Relaxed structures: Fm-3m CsH(110) on I-42d CuGaSe2(110)

3 cells of CsH(110) on 2 of CuGaSe2(110), with [1-1-2] along [1-10]; the film is strained by +2.3% and +0.9% in the plane and −0.8% along its normal. The learned potential PET-MAD placed the film on the substrate, for up to three pairs of terminations. DFT then relaxed up to 6 Å on each side of the interface, with the rest of the substrate held and the rest of the film rigid, and the same atoms of each slab alone.

The interface (27 Cs, 24 Cu, 24 Ga, 27 H and 48 Se atoms), relaxed in r2SCAN+rVV10:
150
Lattice="4.6083 6.4309 0 -8.9742 6.4309 0 0 0 56" pbc="T T F"
Se -3.401 2.473 7.035
Se -5.584 8.904 7.035
Se -7.938 5.701 7.377
Se -1.146 5.7 7.377
Cu -1.494 3.41 7.98
Ga -5.898 6.819 7.955
Ga 0.893 6.819 7.955
Cu -3.676 9.841 7.98
Cu -6.474 9.459 9.177
Cu 0.317 9.459 9.177
Se 0.098 2.423 9.389
Se -4.485 5.522 9.385
Se 2.306 5.522 9.385
Ga -2.25 6.434 9.374
Ga 4.541 6.435 9.374
Se -2.085 8.853 9.389
Ga -1.067 3.226 11.345
Cu -5.586 6.423 11.33
Cu 1.205 6.423 11.33
Se -5.537 8.832 11.321
Se 1.254 8.832 11.321
Ga -3.25 9.657 11.345
Se -7.863 5.647 11.365
Se -1.071 5.647 11.365
Cu 0 0 13.323
Se 0.021 2.399 13.339
Ga -4.487 3.215 13.323
Ga 2.304 3.215 13.323
Se -4.448 5.639 13.308
Se 2.343 5.639 13.308
Cu -2.183 6.431 13.323
Se -2.161 8.83 13.339
Se -3.356 2.424 15.317
Cu -1.091 3.215 15.301
Se -1.07 5.615 15.286
Ga -5.579 6.431 15.301
Ga 1.213 6.431 15.301
Se -5.539 8.855 15.317
Cu -3.274 9.646 15.301
Se -3.253 12.045 15.286
Ga 0 0 17.279
Se 0.039 2.424 17.264
Cu -4.487 3.215 17.279
Cu 2.304 3.215 17.279
Se -4.466 5.615 17.295
Se 2.326 5.615 17.295
Ga -2.183 6.431 17.279
Se -2.144 8.855 17.264
Se -5.557 8.83 19.242
Se 1.234 8.83 19.242
Ga -1.091 3.215 19.257
Se -7.843 5.639 19.273
Se -1.052 5.639 19.273
Cu -5.579 6.431 19.257
Cu 1.213 6.431 19.257
Ga -3.274 9.646 19.257
Cu 0 0 21.235
Ga -4.487 3.215 21.235
Ga 2.304 3.215 21.235
Se -4.448 5.639 21.22
Se 2.343 5.639 21.22
Cu -2.183 6.431 21.235
Se 0.021 2.399 21.25
Se -2.161 8.83 21.25
Se -3.356 2.424 23.228
Cu -1.091 3.215 23.213
Se -1.07 5.615 23.198
Ga -5.579 6.431 23.213
Ga 1.213 6.431 23.213
Se -5.539 8.855 23.228
Cu -3.274 9.646 23.213
Se -3.253 12.045 23.198
Se 0.047 2.441 25.145
Se -2.142 8.854 25.15
Ga 0.003 0.022 25.171
Cu -4.494 3.23 25.188
Cu 2.303 3.249 25.179
Se -4.468 5.62 25.238
Se 2.327 5.637 25.242
Ga -2.18 6.432 25.185
Ga -1.131 3.194 27.127
Se -7.805 5.645 27.145
Se -5.577 8.812 27.121
Se 1.211 8.793 27.133
Ga -3.311 9.649 27.119
Se -0.99 5.635 27.158
Cu -5.413 6.412 27.346
Cu 1.387 6.378 27.38
Cu 3.883 6.476 28.331
Cu -2.707 6.604 28.467
Se -0.079 2.277 29.073
Ga 2.239 3.136 29.12
Ga -4.458 3.2 29.149
Se -2.188 8.86 29.106
Se -4.559 5.578 29.436
Se 2.119 5.502 29.517
H -6.12 8.809 30.363
H 0.784 8.962 30.444
Cs -7.85 5.805 30.942
Cs -1.24 4.881 31.079
Cs -3.796 8.114 32.061
H -6.472 7.28 32.843
Cs 2.182 3.573 33.187
H -0.72 2.707 33.283
Cs 1.321 7.617 33.315
H -1.79 6.505 33.535
H -3.394 10.615 33.529
Cs -4.979 5.068 33.71
Cs -8.389 6.696 35.336
H 1.991 5.543 35.486
H -3.998 3.11 35.65
H -5.317 7.459 35.725
Cs -1.038 4.416 35.781
Cs -2.477 8.611 35.825
H -0.179 2.216 37.874
Cs -4.666 5.431 37.874
H -1.634 6.503 37.874
Cs 1.398 7.575 37.874
Cs -6.121 9.719 37.874
H -3.089 10.791 37.874
H -3.938 3.288 40.089
Cs -0.906 4.36 40.089
H 2.125 5.431 40.089
Cs -8.425 6.503 40.089
H -5.393 7.575 40.089
Cs -2.362 8.647 40.089
H -0.179 2.216 42.305
Cs -4.666 5.431 42.305
H -1.634 6.503 42.305
Cs 1.398 7.575 42.305
Cs -6.121 9.719 42.305
H -3.089 10.791 42.305
H -3.938 3.288 44.52
Cs -0.906 4.36 44.52
H 2.125 5.431 44.52
Cs -8.425 6.503 44.52
H -5.393 7.575 44.52
Cs -2.362 8.647 44.52
Cs -4.656 5.439 46.743
Cs 1.407 7.583 46.743
Cs -6.111 9.726 46.743
H -0.18 2.212 46.877
H -1.636 6.499 46.877
H -3.091 10.786 46.877
H -3.949 3.294 48.76
H 2.114 5.438 48.76
H -5.404 7.582 48.76
Cs -0.906 4.36 48.95
Cs -8.425 6.503 48.95
Cs -2.361 8.647 48.95

The strained slab of Fm-3m CsH(110) alone (27 Cs and 27 H atoms), relaxed in r2SCAN+rVV10:
54
Lattice="4.6083 6.4309 0 -8.9742 6.4309 0 0 0 32" pbc="T T F"
Cs -0.903 4.36 7.208
Cs -8.422 6.504 7.208
Cs -2.358 8.648 7.208
H -3.937 3.288 7.334
H 2.127 5.432 7.334
H -5.392 7.575 7.334
H -0.175 2.216 9.237
H -1.63 6.503 9.237
H -3.086 10.791 9.237
Cs -4.661 5.432 9.37
Cs 1.402 7.575 9.37
Cs -6.116 9.719 9.37
H -3.933 3.287 11.634
Cs -0.9 4.36 11.576
H 2.131 5.431 11.634
Cs -8.419 6.504 11.576
H -5.388 7.575 11.634
Cs -2.355 8.648 11.576
H -0.17 2.217 13.787
Cs -4.657 5.432 13.787
H -1.625 6.504 13.787
Cs 1.407 7.576 13.787
Cs -6.112 9.72 13.787
H -3.08 10.791 13.787
H -3.929 3.289 16.002
Cs -0.898 4.36 16.002
H 2.134 5.432 16.002
Cs -8.416 6.504 16.002
H -5.385 7.576 16.002
Cs -2.353 8.648 16.002
H -0.17 2.217 18.218
Cs -4.657 5.432 18.218
H -1.625 6.504 18.218
Cs 1.407 7.576 18.218
Cs -6.112 9.72 18.218
H -3.08 10.791 18.218
H -3.929 3.289 20.433
Cs -0.898 4.36 20.433
H 2.134 5.432 20.433
Cs -8.416 6.504 20.433
H -5.385 7.576 20.433
Cs -2.353 8.648 20.433
Cs -4.647 5.44 22.657
Cs 1.416 7.583 22.657
Cs -6.103 9.727 22.657
H -0.172 2.212 22.791
H -1.627 6.5 22.791
H -3.082 10.787 22.791
H -3.94 3.295 24.673
H 2.123 5.439 24.673
H -5.396 7.582 24.673
Cs -0.897 4.36 24.864
Cs -8.416 6.504 24.864
Cs -2.353 8.648 24.864
